Relaxed crystal structures

La4Bi2O9 (P1), relaxed in HSE06:
{"group": "P1", "cell": {"a": 5.823, "b": 5.846, "c": 9.327, "alpha": 109.01, "beta": 94.22, "gamma": 92.56}, "sites": [["La", "1a", 0, 0, 0], ["La", "1a", 0.0107, 0.3585, 0.7261], ["La", "1a", 0.0565, 0.6749, 0.3615], ["La", "1a", 0.5705, 0.4924, 0.018], ["Bi", "1a", 0.4574, 0.8397, 0.747], ["Bi", "1a", 0.6332, 0.074, 0.3205], ["O", "1a", 0.1698, 0.5958, 0.582], ["O", "1a", 0.2716, 0.1688, 0.8615], ["O", "1a", 0.295, 0.7066, 0.9031], ["O", "1a", 0.396, 0.7464, 0.2658], ["O", "1a", 0.7621, 0.6553, 0.8454], ["O", "1a", 0.7691, 0.1756, 0.8663], ["O", "1a", 0.8322, 0.8312, 0.1759], ["O", "1a", 0.8494, 0.3297, 0.2028], ["O", "1a", 0.8634, 0.0444, 0.4939]]}

LaMgBiO (P4/nmm), relaxed in HSE06:
{"group": "P4/nmm", "origin": 2, "cell": {"a": 4.371, "c": 9.865}, "sites": [["La", "2c", 0.25, 0.25, 0.1086], ["Bi", "2c", 0.25, 0.25, 0.6931], ["Mg", "2b", 0.75, 0.25, 0.5], ["O", "2a", 0.75, 0.25, 0]]}

LaBiTh2O4 (P4/mmm), relaxed in HSE06:
{"group": "P4/mmm", "cell": {"a": 4.033, "c": 9.386}, "sites": [["La", "1a", 0, 0, 0], ["Th", "2h", 0.5, 0.5, 0.2799], ["Bi", "1b", 0, 0, 0.5], ["O", "4i", 0, 0.5, 0.1588]]}

La2Bi2Th5O10 (I4/mmm), relaxed in HSE06:
{"group": "I4/mmm", "cell": {"a": 4.004, "c": 43.329}, "sites": [["Th", "2a", 0, 0, 0], ["Th", "4e", 0, 0, 0.4361], ["Th", "4e", 0, 0, 0.1262], ["Bi", "4e", 0, 0, 0.3313], ["La", "4e", 0, 0, 0.2215], ["O", "8g", 0, 0.5, 0.0319], ["O", "8g", 0, 0.5, 0.0955], ["O", "4d", 0, 0.5, 0.25]]}

LaBiTh2O4 (P4/nmm), relaxed in HSE06:
{"group": "P4/nmm", "origin": 2, "cell": {"a": 4.018, "c": 18.851}, "sites": [["O", "2a", 0.75, 0.25, 0], ["La", "2c", 0.25, 0.25, 0.0653], ["Bi", "2c", 0.25, 0.25, 0.8136], ["Th", "2c", 0.25, 0.25, 0.284], ["O", "4f", 0.75, 0.25, 0.3542], ["Th", "2c", 0.25, 0.25, 0.5733], ["O", "2b", 0.75, 0.25, 0.5]]}

LaDy2BiThO4Te (P4mm), relaxed in HSE06:
{"group": "P4mm", "cell": {"a": 3.999, "c": 12.8}, "sites": [["Te", "1a", 0, 0, 0], ["Dy", "1b", 0.5, 0.5, 0.1682], ["O", "2c", 0.5, 0, 0.2455], ["La", "1a", 0, 0, 0.3462], ["Bi", "1b", 0.5, 0.5, 0.5167], ["Th", "1a", 0, 0, 0.6659], ["O", "2c", 0.5, 0, 0.7638], ["Dy", "1b", 0.5, 0.5, 0.85]]}

La3BiThO4Te (P4/nmm), relaxed in HSE06:
{"group": "P4/nmm", "origin": 2, "cell": {"a": 4.099, "c": 26.324}, "sites": [["O", "2a", 0.75, 0.25, 0], ["Th", "2c", 0.25, 0.25, 0.0479], ["Bi", "2c", 0.25, 0.25, 0.8826], ["La", "2c", 0.25, 0.25, 0.204], ["O", "4f", 0.75, 0.25, 0.2494], ["La", "2c", 0.25, 0.25, 0.7052], ["Te", "2c", 0.25, 0.25, 0.3747], ["La", "2c", 0.25, 0.25, 0.5455], ["O", "2b", 0.75, 0.25, 0.5]]}

La5Bi2Th3SbO8Te (P4mm), relaxed in HSE06:
{"group": "P4mm", "cell": {"a": 4.081, "c": 26.27}, "sites": [["O", "2c", 0.5, 0, 0], ["Th", "1a", 0, 0, 0.0496], ["Bi", "1b", 0.5, 0.5, 0.1181], ["La", "1a", 0, 0, 0.2073], ["O", "2c", 0.5, 0, 0.2517], ["La", "1b", 0.5, 0.5, 0.299], ["Te", "1a", 0, 0, 0.3764], ["La", "1b", 0.5, 0.5, 0.4593], ["O", "2c", 0.5, 0, 0.5038], ["La", "1a", 0, 0, 0.5509], ["Sb", "1b", 0.5, 0.5, 0.6344], ["Th", "1a", 0, 0, 0.703], ["O", "2c", 0.5, 0, 0.7507], ["La", "1b", 0.5, 0.5, 0.7973], ["Bi", "1a", 0, 0, 0.8818], ["Th", "1b", 0.5, 0.5, 0.9528]]}

LaAc2BiThO4Te (P4/nmm), relaxed in HSE06:
{"group": "P4/nmm", "origin": 2, "cell": {"a": 4.155, "c": 26.843}, "sites": [["O", "2a", 0.75, 0.25, 0], ["Th", "2c", 0.25, 0.25, 0.0459], ["Bi", "2c", 0.25, 0.25, 0.8868], ["Ac", "2c", 0.25, 0.25, 0.2012], ["O", "4f", 0.75, 0.25, 0.2494], ["Ac", "2c", 0.25, 0.25, 0.7023], ["Te", "2c", 0.25, 0.25, 0.3788], ["La", "2c", 0.25, 0.25, 0.5437], ["O", "2b", 0.75, 0.25, 0.5]]}
